Relaxed structures from a DFT study of an N vacancy near the interface of Si2N2O on Si(001)

They can include metastable forms and reference structures, such as a clean host or a free molecule. Learned potentials proposed many of the starting structures, and made any amorphous part.

A periodic cell (H8N49O25Si161, charge -1), relaxed in HSE06:
243
Lattice="11.5491 0 0 0 11.5491 0 -0.0578 0.2343 28.0609" pbc="T T T"
O 3.965 2.358 0.016
O 7.324 7.599 0.091
N 11.317 0.237 0.191
Si 4.998 3.591 0.663
Si 6.522 11.549 0.667
Si 1.4 0.265 0.841
Si 9.578 3.968 0.865
Si 5.864 7.665 0.877
Si 1.349 7.761 0.91
Si 9.697 0.146 0.998
Si 10.478 7.844 1.027
Si 2.491 4.235 1.089
Si 5.694 5.642 2.041
Si 5.862 1.899 2.086
Si 5.949 9.693 2.084
Si 1.893 9.794 2.055
Si 1.901 2.168 2.195
Si 9.662 5.934 2.17
Si 9.611 2.089 2.303
Si 9.759 9.72 2.269
Si 1.891 6.024 2.398
Si 7.643 5.883 3.443
Si 3.91 9.767 3.378
Si 3.895 1.913 3.459
Si 7.67 2.046 3.585
Si 0.021 2.1 3.613
Si 3.913 5.925 3.574
Si 7.777 9.659 3.563
Si 0.103 9.765 3.628
Si 11.499 5.838 3.664
Si 3.881 3.902 4.812
Si 3.864 0.058 4.875
Si 7.724 0.079 4.893
Si 7.706 3.994 4.884
Si 7.71 7.75 4.92
Si 3.92 7.869 4.864
Si 0.047 0.146 4.952
Si -0.007 3.949 5.021
Si 0.008 7.809 4.961
Si 5.789 0.082 6.247
Si 1.99 3.915 6.243
Si 5.771 3.96 6.226
Si 1.971 0.09 6.286
Si 9.637 0.099 6.278
Si 9.59 3.949 6.303
Si 1.983 7.796 6.252
Si 5.793 7.826 6.292
Si 9.624 7.792 6.312
Si 1.959 2.02 7.634
Si 5.785 2.033 7.594
Si 9.609 2.02 7.647
Si 1.976 5.839 7.595
Si 5.762 5.858 7.622
Si 1.945 9.711 7.637
Si 9.623 5.854 7.667
Si 5.792 9.746 7.655
Si 9.618 9.732 7.661
Si 0.011 2.018 8.976
Si 3.875 2.039 8.986
Si 7.682 2.021 8.998
Si 0.043 5.813 8.963
Si 3.852 5.831 9.004
Si 7.681 5.84 9.008
Si 0.018 9.708 8.998
Si 3.861 9.736 9.014
Si 7.695 9.748 9.034
Si 0.01 0.108 10.345
Si 0.028 7.736 10.3
Si 3.848 7.769 10.318
Si 7.676 7.779 10.333
Si 3.859 0.142 10.361
Si 7.68 0.135 10.399
Si 0.017 3.912 10.383
Si 3.838 3.918 10.409
Si 7.683 3.913 10.403
Si 9.639 7.733 11.619
Si 9.639 0.111 11.712
Si 1.931 0.172 11.715
Si 5.746 7.737 11.687
Si 1.935 7.768 11.678
Si 5.747 0.137 11.768
Si 1.911 3.906 11.806
Si 5.753 3.889 11.784
Si 9.635 3.899 11.753
Si 1.917 9.746 12.944
Si 9.643 9.657 12.934
Si 9.593 5.866 13.048
Si 5.706 9.68 12.977
Si 5.761 5.829 13.1
Si 1.931 5.882 13.102
Si 5.732 2.016 13.25
Si 9.674 1.984 13.168
Si 1.899 2.001 13.254
Si 7.68 9.536 14.187
Si 3.779 9.694 14.334
Si 0.012 9.823 14.276
Si 11.507 5.995 14.387
Si 7.747 1.938 14.515
Si 3.859 5.81 14.494
Si 7.689 5.78 14.455
Si -0.022 2.037 14.69
Si 3.793 1.98 14.701
Si 7.662 11.358 15.573
Si 7.6 7.748 15.724
Si 3.769 7.802 15.724
Si -0.02 7.999 15.673
Si 0.002 4.191 15.847
Si 7.818 3.89 15.889
Si 3.789 11.43 15.91
Si 11.443 11.484 15.943
Si 3.799 4.006 16.06
Si 9.549 8.222 16.911
Si 5.847 10.672 16.87
Si 1.847 7.858 17.102
Si 5.65 8.158 17.058
Si 5.88 3.663 17.199
Si 9.358 11.108 17.152
Si 9.729 4.427 17.308
Si 1.799 4.634 17.329
Si 1.822 11.084 17.282
O 9.267 0.997 17.977
N 1.68 6.292 18.035
N 1.897 9.431 18.014
N 9.098 9.588 18.049
N 6.058 2.178 18.229
H 10.058 3.353 18.266
O 5.319 7.247 18.427
O 1.52 3.472 18.472
Si 9.765 6.585 18.466
N 1.92 0.63 18.633
N 6.285 4.682 18.596
Si 6.135 0.476 18.696
N 8.261 7.158 19.101
Si 1.723 2.189 19.434
Si 5.479 5.953 19.423
Si 8.821 1.442 19.458
Si 6.621 3.248 19.464
Si 8.3 8.852 19.482
N 11.017 7.044 19.641
N 4.839 11.17 19.555
Si 3.309 0.315 19.72
Si 1.108 6.539 19.693
Si 1.672 9.433 19.727
N 7.474 0.458 19.845
N 8.22 3.001 19.918
H 7.891 6.678 19.915
O 6.806 9.359 19.939
N 3.362 2.017 19.99
N 4.087 5.104 19.988
O 0.105 9.634 20.106
O 10.093 1.154 20.413
N 2.113 7.878 20.355
Si 4.108 3.388 20.67
Si 10.837 8.376 20.746
Si 5.481 9.973 20.728
N 2.559 10.602 20.654
O 5.707 3.12 20.806
N 1.326 5.287 20.781
O 6.236 6.438 20.839
N 0.776 2.487 20.918
N 9.228 8.82 20.942
Si 2.98 5.449 21.235
N 4.728 8.557 21.468
Si 7.449 0.318 21.562
Si 10.806 2.067 21.551
Si 8.391 3.254 21.635
O 9.999 3.489 21.741
Si 1.316 3.877 21.815
Si 3.071 8.096 21.832
N 3.038 3.86 21.872
N 5.975 11.114 21.933
H 7.658 4.434 22.072
Si 5.898 7.389 22.15
O 11.452 8.074 22.217
Si 2.393 10.737 22.335
N 7.987 1.763 22.437
N 8.631 10.964 22.371
N 3.076 6.541 22.516
Si 8.669 9.278 22.498
N 7.217 8.346 22.789
O 1.039 11.432 22.808
O 3.579 11.6 22.942
N 2.493 9.192 22.994
Si 5.142 0.314 23.196
N 10.686 1.42 23.159
N 5.037 2.031 23.162
H 5.884 2.577 23.186
Si 9.082 0.739 23.391
N 0.743 4.279 23.422
N 5.375 6.328 23.527
Si 0.727 1.099 23.839
Si 11.039 8.009 23.786
H 6.973 8.456 23.772
N 2.042 2.188 23.868
N 9.734 9.15 23.927
Si 3.761 5.915 24.002
N 10.427 6.46 24.038
Si 3.73 2.534 24.117
O 7.829 5.791 24.052
N 3.45 4.261 24.441
Si 11.254 5.054 24.45
Si 2.095 9.284 24.659
N 5.698 11.411 24.724
Si 1.819 3.732 24.753
Si 6.423 5.985 24.807
Si 9.135 5.885 24.948
N 0.84 8.074 24.86
H 1.535 10.577 24.922
H 6.212 10.562 24.877
N 8.565 11.663 24.939
N 9.854 4.342 25.159
Si 9.236 10.112 25.284
O 0.475 0.73 25.394
N 3.231 6.758 25.419
N 4.018 1.752 25.647
O 6.43 7.356 25.696
O 6.259 4.72 25.796
N 0.844 5.305 25.801
O 3.338 9.294 25.751
Si 1.541 6.865 25.877
Si 5.481 0.97 26.004
O 8.095 9.297 26.108
N 6.838 2.073 26.229
O 8.844 6.738 26.294
O 10.428 10.519 26.303
Si 8.243 1.079 26.422
N 9.788 1.8 26.434
N 1.678 3.053 26.382
Si 10.963 0.516 26.567
Si 9.739 3.481 26.613
Si 7.681 7.83 26.611
Si 3.512 7.951 26.658
Si 2.937 1.993 26.93
Si 6.699 3.669 27.028
Si 0.95 4.276 27.341
N 1.957 7.595 27.393
O 5.489 11.662 27.404
O 2.296 0.629 27.568
N 8.352 3.943 27.574
O 4.669 8.046 27.745
H 9.991 8.186 27.682
N 10.864 4.045 27.793
N 8.138 0.337 28.03

A periodic cell (H8N49O25Si161, charge +3), relaxed in HSE06:
243
Lattice="11.5491 0 0 0 11.5491 0 -0.0578 0.2343 28.0609" pbc="T T T"
N 8.146 0.003 0.02
O 7.323 7.531 0.094
N 11.29 0.089 0.242
Si 1.419 0.153 0.75
Si 9.535 3.938 0.793
Si 1.296 7.632 0.843
Si 6.492 11.485 0.753
Si 5.866 7.683 0.871
Si 10.428 7.784 1.002
Si 9.657 0.03 1.077
Si 2.747 3.637 1.077
Si 5.171 3.81 1.21
Si 1.924 9.668 1.972
Si 1.813 5.709 2.091
Si 9.618 5.874 2.131
Si 5.852 1.793 2.202
Si 5.949 9.642 2.153
Si 1.921 1.859 2.336
Si 9.59 2.039 2.253
Si 5.686 5.811 2.278
Si 9.742 9.616 2.315
Si 3.881 9.665 3.383
Si 7.695 5.826 3.537
Si 3.906 1.749 3.587
Si 7.704 1.976 3.629
Si 11.518 1.995 3.627
Si 11.51 5.675 3.556
Si 3.753 5.79 3.567
Si 7.781 9.58 3.615
Si 0.137 9.687 3.586
Si 3.844 3.798 4.845
Si 7.706 3.915 4.928
Si 0.041 7.694 4.874
Si 3.807 7.769 4.855
Si 7.743 11.553 4.929
Si 0.038 0.04 4.956
Si 11.537 3.862 5.008
Si 7.71 7.691 4.976
Si 3.87 11.45 4.957
Si 5.756 3.899 6.241
Si 1.96 3.851 6.268
Si 9.603 3.885 6.319
Si 1.931 7.734 6.279
Si 5.741 7.718 6.267
Si 9.667 7.712 6.288
Si 5.808 11.546 6.283
Si 1.95 11.576 6.311
Si 9.651 11.571 6.304
Si 5.771 1.97 7.602
Si 1.961 5.783 7.613
Si 5.745 5.793 7.637
Si 1.946 1.962 7.653
Si 9.619 1.958 7.656
Si 9.637 5.798 7.67
Si 5.774 9.65 7.651
Si 9.638 9.649 7.66
Si 1.916 9.656 7.659
Si 0.007 1.982 8.997
Si 3.867 2.003 8.994
Si 7.682 1.985 8.99
Si 0.04 5.774 8.986
Si 3.841 5.791 9.018
Si 7.684 5.801 8.999
Si 0.009 9.668 9.029
Si 3.85 9.691 9.015
Si 7.695 9.673 9.014
Si 0.028 7.7 10.321
Si 3.845 7.737 10.326
Si 7.679 7.734 10.334
Si 3.855 0.108 10.358
Si 7.676 0.088 10.369
Si 0.016 3.88 10.4
Si 3.833 3.886 10.418
Si 7.686 3.881 10.397
Si 0.005 11.627 10.361
Si 9.634 7.717 11.627
Si 5.753 0.126 11.749
Si 9.624 0.099 11.705
Si 1.932 0.163 11.716
Si 5.751 7.721 11.685
Si 1.94 7.754 11.689
Si 1.912 3.895 11.816
Si 5.757 3.88 11.779
Si 9.63 3.889 11.756
Si 1.921 9.742 12.941
Si 9.637 9.654 12.929
Si 5.72 9.679 12.96
Si 5.766 5.822 13.099
Si 1.935 5.875 13.111
Si 9.589 5.859 13.052
Si 5.741 2.011 13.237
Si 9.667 1.979 13.163
Si 1.903 1.997 13.255
Si 7.683 9.561 14.191
Si 3.798 9.716 14.31
Si 0.009 9.848 14.258
Si 11.504 6.021 14.382
Si 7.747 1.955 14.518
Si 3.868 5.825 14.496
Si 7.689 5.79 14.457
Si 3.808 1.999 14.69
Si -0.023 2.057 14.678
Si 7.672 11.387 15.585
Si 3.788 7.839 15.701
Si 7.6 7.77 15.711
Si -0.021 8.037 15.661
Si 0.002 4.218 15.835
Si 7.831 3.91 15.893
Si 3.813 11.456 15.885
Si 11.443 11.513 15.923
Si 3.822 4.026 16.061
Si 9.543 8.269 16.891
Si 5.856 10.703 16.879
Si 5.661 8.199 17.038
Si 1.867 7.934 17.064
Si 5.905 3.686 17.213
Si 1.841 11.129 17.226
Si 9.376 11.145 17.16
Si 9.74 4.457 17.309
Si 1.813 4.694 17.286
O 9.317 1.014 18.034
N 1.724 6.366 17.996
N 1.902 9.503 18.007
N 9.094 9.627 18.055
N 6.085 2.21 18.262
H 10.056 3.403 18.297
Si 9.762 6.635 18.434
O 5.338 7.293 18.419
O 1.501 3.555 18.46
N 1.953 0.683 18.579
N 6.301 4.701 18.631
Si 6.152 0.513 18.706
N 8.269 7.205 19.111
Si 1.723 2.231 19.341
Si 5.518 6.009 19.4
Si 8.842 1.458 19.497
Si 6.631 3.27 19.503
Si 8.297 8.903 19.477
Si 1.14 6.659 19.611
N 11.043 7.132 19.589
N 4.853 11.257 19.612
Si 3.32 0.407 19.703
Si 1.66 9.562 19.712
N 7.48 0.494 19.887
N 3.352 2.114 19.941
H 7.937 6.717 19.934
N 8.238 3.023 19.964
N 4.127 5.182 20.02
O 6.826 9.437 20.029
O 0.099 9.738 20.127
N 2.12 8.005 20.341
O 10.071 1.162 20.521
Si 4.106 3.466 20.636
N 1.364 5.403 20.703
Si 10.852 8.439 20.702
N 2.514 10.753 20.679
N 0.755 2.515 20.849
O 6.262 6.522 20.82
Si 5.503 10.106 20.783
O 5.689 3.132 20.852
N 9.245 8.858 20.936
Si 2.997 5.54 21.227
N 4.742 8.676 21.492
Si 7.459 0.374 21.597
Si 10.829 2.09 21.603
Si 1.315 3.951 21.577
Si 8.429 3.287 21.655
O 10.037 3.526 21.813
Si 3.068 8.261 21.791
N 3.016 3.916 21.861
N 5.964 11.259 22.045
H 7.681 4.462 22.081
Si 5.943 7.516 22.07
O 11.468 8.097 22.181
Si 2.429 10.983 22.354
N 8.645 10.998 22.396
N 8.007 1.809 22.491
N 3.057 6.681 22.494
Si 8.697 9.313 22.474
O 3.587 0.44 22.816
N 7.24 8.409 22.789
O 1.186 0.235 22.984
N 2.543 9.4 22.989
H 6.252 2.521 23.101
N 0.818 4.226 23.232
Si 5.114 0.502 23.297
N 10.642 1.485 23.273
Si 9.05 0.745 23.441
N 5.436 6.427 23.455
N 5.412 2.202 23.573
Si 11.047 7.993 23.728
H 6.911 8.654 23.72
Si 3.823 6.14 23.913
N 9.739 9.114 23.929
N 10.494 6.397 23.998
Si 0.549 1.164 24.129
O 7.897 5.668 24.067
Si 11.277 4.94 24.277
Si 1.982 3.911 24.438
N 3.583 4.435 24.396
Si 2.099 9.324 24.633
Si 4.743 3.223 24.727
Si 6.437 5.851 24.65
N 0.881 8.044 24.771
Si 9.22 5.823 24.938
N 5.333 11.412 24.868
N 1.627 2.342 24.99
H 1.502 10.565 24.972
N 8.505 11.582 24.968
N 9.94 4.247 25.08
H 5.1 10.456 25.094
O 6.091 4.269 25.273
Si 9.087 9.977 25.282
N 3.283 6.832 25.368
O 0.26 0.328 25.46
N 1 5.15 25.618
Si 1.59 6.843 25.752
O 3.317 9.325 25.787
O 6.414 6.834 25.919
O 7.873 9.075 25.92
N 4.185 2.184 25.996
Si 5.38 0.948 26.163
N 6.837 1.925 26.281
O 8.934 6.676 26.277
Si 8.225 0.931 26.469
N 9.768 1.689 26.496
Si 2.54 2.083 26.497
Si 9.798 3.372 26.521
O 10.128 10.331 26.491
Si 7.654 7.637 26.611
Si 10.804 0.276 26.674
Si 3.492 7.964 26.667
Si 6.838 3.534 26.817
Si 0.876 4.498 27.324
N 1.925 7.492 27.316
O 2.207 0.775 27.399
N 2.2 3.494 27.448
N 8.387 3.932 27.376
O 5.368 11.655 27.547
O 5.673 4.123 27.716
N 10.872 4.052 27.721
H 9.922 8.147 27.67
O 4.651 8.029 27.751

A periodic cell (H8N50O25Si161), relaxed in r2SCAN:
244
Lattice="11.5491 0 0 0 11.5491 0 -0.0578 0.2343 28.0609" pbc="T T T"
O 7.388 7.452 0.13
N 11.359 0.171 0.168
N 3.551 3.419 0.373
Si 9.575 3.892 0.68
Si 6.542 11.463 0.703
Si 1.43 0.37 0.847
Si 5.913 7.629 0.873
Si 1.385 7.812 0.93
Si 9.728 0.067 1.002
Si 5.141 3.73 0.981
Si 10.498 7.813 0.995
Si 2.089 4.066 1.122
Si 1.931 9.851 2.038
Si 5.824 1.806 2.121
Si 9.66 5.858 2.058
Si 5.976 9.633 2.123
Si 9.541 2.055 2.23
Si 5.606 5.731 2.222
Si 9.776 9.661 2.276
Si 1.692 2.115 2.382
Si 1.932 6.007 2.368
Si 7.681 5.809 3.443
Si 3.912 9.757 3.394
Si 3.811 1.919 3.485
Si 7.646 1.985 3.588
Si 11.491 5.784 3.602
Si 7.804 9.613 3.586
Si 0.122 9.765 3.619
Si 11.381 2.05 3.72
Si 3.83 5.933 3.703
Si 3.84 0.051 4.89
Si 3.841 3.881 4.873
Si 7.688 3.934 4.895
Si 7.705 7.696 4.919
Si 0.002 7.777 4.918
Si 3.875 7.898 4.929
Si 7.713 11.582 4.916
Si 11.524 0.091 5.01
Si 11.489 3.948 5.042
Si 5.755 3.937 6.248
Si 1.935 0.078 6.298
Si 5.768 0.067 6.259
Si 9.592 0.053 6.338
Si 1.935 3.894 6.273
Si 9.556 3.936 6.336
Si 1.933 7.787 6.282
Si 5.784 7.799 6.302
Si 9.623 7.756 6.303
Si 5.769 2.013 7.614
Si 1.945 5.826 7.617
Si 5.743 5.84 7.64
Si 1.929 2 7.658
Si 9.588 2 7.671
Si 9.598 5.841 7.69
Si 1.903 9.704 7.66
Si 5.771 9.725 7.663
Si 9.586 9.682 7.688
Si -0.014 2.002 9.002
Si 3.853 2.025 8.999
Si 7.662 2.01 9.019
Si 0.017 5.8 8.987
Si 3.828 5.817 9.017
Si 7.657 5.835 9.028
Si -0.013 9.694 9.026
Si 3.836 9.717 9.021
Si 7.664 9.725 9.056
Si 0.006 7.723 10.325
Si 3.826 7.756 10.333
Si -0.016 0.096 10.37
Si 3.839 0.127 10.371
Si 7.661 0.121 10.413
Si -0.003 3.9 10.405
Si 3.82 3.906 10.423
Si 7.664 3.905 10.418
Si 7.645 7.767 10.359
Si 9.613 7.73 11.637
Si 9.614 0.107 11.733
Si 1.914 0.165 11.73
Si 5.72 7.726 11.71
Si 1.918 7.76 11.697
Si 5.728 0.128 11.779
Si 1.895 3.9 11.822
Si 5.735 3.884 11.798
Si 9.612 3.895 11.768
Si 1.9 9.742 12.96
Si 5.689 9.674 12.992
Si 9.621 9.655 12.951
Si 5.743 5.818 13.122
Si 1.918 5.875 13.12
Si 9.571 5.863 13.06
Si 9.652 1.983 13.184
Si 1.886 1.998 13.269
Si 5.717 2.012 13.261
Si 7.663 9.538 14.208
Si 3.766 9.697 14.347
Si -0.008 9.825 14.286
Si 11.486 5.997 14.392
Si 7.729 1.939 14.534
Si 3.845 5.803 14.516
Si 7.675 5.778 14.474
Si 3.784 1.988 14.716
Si 11.509 2.043 14.698
Si 7.647 11.364 15.593
Si 7.593 7.749 15.742
Si 3.765 7.803 15.731
Si 11.515 7.998 15.678
Si 7.813 3.891 15.908
Si -0.013 4.197 15.851
Si 3.781 11.442 15.916
Si 11.423 11.495 15.945
Si 3.793 4.008 16.092
Si 9.544 8.222 16.928
Si 5.832 10.688 16.893
Si 1.839 7.864 17.095
Si 5.642 8.174 17.069
Si 5.884 3.677 17.224
Si 9.347 11.116 17.169
Si 9.725 4.423 17.33
Si 1.78 4.647 17.333
Si 1.806 11.107 17.265
O 9.253 1.003 18
N 1.672 6.302 18.04
N 1.889 9.446 17.983
N 9.08 9.595 18.066
N 6.069 2.197 18.25
H 10.07 3.345 18.28
O 5.32 7.273 18.445
O 1.46 3.504 18.481
Si 9.753 6.584 18.487
N 1.894 0.659 18.609
N 6.303 4.693 18.627
Si 6.124 0.499 18.715
N 8.241 7.167 19.111
Si 1.691 2.211 19.423
Si 5.491 5.972 19.427
Si 8.823 1.443 19.488
Si 6.634 3.256 19.498
Si 8.285 8.864 19.503
N 4.827 11.216 19.592
Si 3.284 0.348 19.713
Si 1.106 6.53 19.707
N 11.008 7.024 19.669
Si 1.638 9.452 19.688
N 7.453 0.485 19.875
N 3.348 2.061 19.939
H 7.896 6.685 19.936
N 8.238 3.012 19.956
N 4.097 5.133 19.989
O 6.817 9.419 20.008
O 0.058 9.639 20.027
N 2.096 7.91 20.342
O 10.095 1.145 20.44
Si 4.106 3.406 20.648
N 2.497 10.629 20.609
Si 10.844 8.387 20.739
O 5.697 3.094 20.836
N 1.339 5.281 20.797
O 6.253 6.453 20.849
Si 5.473 10.052 20.777
N 0.775 2.481 20.936
N 9.227 8.784 20.957
Si 2.99 5.458 21.247
N 4.737 8.593 21.428
Si 7.405 0.342 21.59
Si 10.82 2.032 21.597
Si 8.428 3.255 21.668
O 10.034 3.47 21.812
Si 1.369 3.851 21.848
Si 3.079 8.152 21.793
N 3.087 3.869 21.886
N 5.913 11.221 22.025
H 7.676 4.429 22.088
Si 5.902 7.452 22.107
O -0.024 8.18 22.204
Si 2.362 10.811 22.287
N 8.595 10.949 22.337
N 7.982 1.769 22.471
N 3.066 6.602 22.499
Si 8.663 9.274 22.486
O 3.514 0.307 22.657
N 7.193 8.388 22.796
O 0.924 11.254 22.832
N 2.652 9.288 22.986
H 6.235 2.41 23.097
N 10.622 1.335 23.191
Si 4.994 0.461 23.255
Si 9.039 0.672 23.398
N 5.357 2.143 23.535
N 0.986 4.41 23.481
N 5.377 6.413 23.502
H 6.835 8.688 23.704
N 1.889 2.016 23.757
Si 11.091 8.076 23.764
Si 0.648 0.969 23.854
N 9.718 9.125 23.912
O 7.919 5.738 24.014
Si 3.735 6.048 23.989
N 10.531 6.486 23.967
N 3.591 4.362 24.418
Si 2.056 3.444 24.507
Si 11.438 5.136 24.474
Si 6.461 5.861 24.633
Si 2.229 9.398 24.629
Si 4.769 3.218 24.7
N 5.213 11.401 24.835
Si 9.267 5.841 24.872
N 0.881 8.281 24.858
H 1.939 10.771 24.913
N 8.448 11.513 24.916
N 10.01 4.286 25.016
H 4.908 10.474 25.111
O 6.188 4.24 25.189
Si 9.126 9.973 25.284
O 0.478 0.512 25.421
N 3.183 6.816 25.427
O 3.495 9.308 25.735
O 6.449 6.839 25.914
Si 1.489 7.057 25.922
N 0.596 5.658 25.995
O 7.969 9.072 26.026
Si 5.407 0.941 26.115
N 4.311 2.264 26.07
N 6.889 1.889 26.21
N 1.754 3.315 26.249
N 9.796 1.655 26.339
O 8.965 6.637 26.261
Si 8.271 0.9 26.397
Si 9.851 3.344 26.414
O 10.268 10.407 26.373
Si 10.948 0.361 26.558
Si 7.71 7.597 26.631
Si 6.918 3.516 26.701
Si 3.565 7.971 26.664
Si 3 2.543 27.144
Si 0.85 4.427 27.205
N 8.444 3.88 27.282
N 2.014 7.75 27.419
O 5.436 11.616 27.49
H 10.022 8.193 27.65
O 2.455 1.098 27.741
N 10.869 3.868 27.683
O 5.906 4.26 27.667
O 4.76 8.026 27.718
N 8.144 0.235 28.038
